Relaxed crystal structures

Nb2O5 (Pmmn), relaxed in r2SCAN:
{"group": "Pmmn", "origin": 2, "cell": {"a": 12.921, "b": 3.823, "c": 3.976}, "sites": [["Nb", "4f", 0.1037, 0.25, 0.9308], ["O", "4f", 0.101, 0.25, 0.4843], ["O", "4f", 0.9347, 0.25, 0.0059], ["O", "2a", 0.25, 0.25, -0.0131]]}

InNb3O8 (Cmcm), relaxed in r2SCAN:
{"group": "Cmcm", "cell": {"a": 3.79, "b": 22.226, "c": 8.843}, "sites": [["In", "4c", 0, 0.523, 0.25], ["Nb", "4c", 0, 0.2582, 0.25], ["Nb", "8f", 0, 0.8646, 0.0573], ["O", "4c", 0, 0.7847, 0.25], ["O", "4c", 0, 0.907, 0.25], ["O", "8f", 0, 0.3399, 0.0904], ["O", "8f", 0, 0.9246, 0.9272], ["O", "8f", 0, 0.7937, 0.9075]]}

TlNb3O8 (Cmcm), relaxed in r2SCAN:
{"group": "Cmcm", "cell": {"a": 3.796, "b": 21.946, "c": 8.959}, "sites": [["Tl", "4c", 0, 0.5161, 0.25], ["Nb", "4c", 0, 0.2575, 0.25], ["Nb", "8f", 0, 0.8649, 0.0587], ["O", "4c", 0, 0.7839, 0.25], ["O", "4c", 0, 0.9079, 0.25], ["O", "8f", 0, 0.34, 0.0922], ["O", "8f", 0, 0.9269, 0.9358], ["O", "8f", 0, 0.7948, 0.9062]]}

TlNb3O8 (Pmmn), relaxed in r2SCAN:
{"group": "Pmmn", "origin": 2, "cell": {"a": 3.795, "b": 9.032, "c": 11.218}, "sites": [["Tl", "2a", 0.25, 0.25, 0.5513], ["Nb", "2b", 0.25, 0.75, 0.9868], ["Nb", "4e", 0.25, 0.06, 0.2237], ["O", "2a", 0.25, 0.25, 0.0645], ["O", "2a", 0.25, 0.25, 0.3059], ["O", "4e", 0.25, 0.9072, 0.8262], ["O", "4e", 0.25, 0.9414, 0.3474], ["O", "4e", 0.25, 0.9051, 0.0893]]}

InNb3O8 (P21/m), relaxed in r2SCAN:
{"group": "P2_1/m", "cell": {"a": 3.797, "b": 8.865, "c": 11.473, "beta": 99.88}, "sites": [["In", "2e", 0.7899, 0.75, 0.4631], ["Nb", "2e", 0.7588, 0.25, 0.016], ["Nb", "4f", 0.368, 0.0577, 0.2244], ["O", "2e", 0.2855, 0.25, 0.0676], ["O", "2e", 0.407, 0.25, 0.3074], ["O", "4f", 0.8414, 0.0908, 0.1758], ["O", "4f", 0.4292, 0.9303, 0.3438], ["O", "4f", 0.2944, 0.9073, 0.086]]}

TlNb3O8 (Cmm2), relaxed in r2SCAN:
{"group": "Cmm2", "cell": {"a": 18.075, "b": 17.724, "c": 4.023}, "sites": [["Tl", "4c", 0.25, 0.25, 0.02], ["Tl", "4e", 0, 0.3292, 0.0376], ["Nb", "2a", 0, 0, 0.5577], ["Nb", "2b", 0, 0.5, 0.548], ["Nb", "4d", 0.1776, 0, 0.527], ["Nb", "8f", 0.1063, 0.1795, 0.5423], ["Nb", "8f", 0.3241, 0.1101, 0.5412], ["O", "2a", 0, 0, -0.0033], ["O", "2b", 0, 0.5, -0.004], ["O", "4d", 0.1763, 0, -0.0309], ["O", "8f", 0.1077, 0.1808, -0.0091], ["O", "8f", 0.3229, 0.1122, -0.0096], ["O", "4d", 0.2896, 0, 0.4883], ["O", "4e", 0, 0.2002, 0.4989], ["O", "8f", 0.0839, 0.0693, 0.4828], ["O", "8f", 0.0762, 0.4211, 0.4874], ["O", "8f", 0.1483, 0.2805, 0.49], ["O", "8f", 0.2097, 0.1196, 0.4961]]}

TlNb3O8 (P21/m), relaxed in r2SCAN:
{"group": "P2_1/m", "cell": {"a": 9.036, "b": 3.795, "c": 11.22, "beta": 92.98}, "sites": [["Tl", "2e", 0.2244, 0.25, 0.5502], ["Nb", "2e", 0.7482, 0.25, 0.987], ["Nb", "2e", 0.0748, 0.25, 0.2232], ["Nb", "2e", 0.4542, 0.25, 0.2246], ["O", "2e", 0.2541, 0.25, 0.0645], ["O", "2e", 0.2695, 0.25, 0.3066], ["O", "2e", 0.8959, 0.25, 0.8266], ["O", "2e", 0.5818, 0.25, 0.8255], ["O", "2e", 0.9665, 0.25, 0.3487], ["O", "2e", 0.5837, 0.25, 0.3463], ["O", "2e", 0.9095, 0.25, 0.0902], ["O", "2e", 0.5991, 0.25, 0.0888]]}
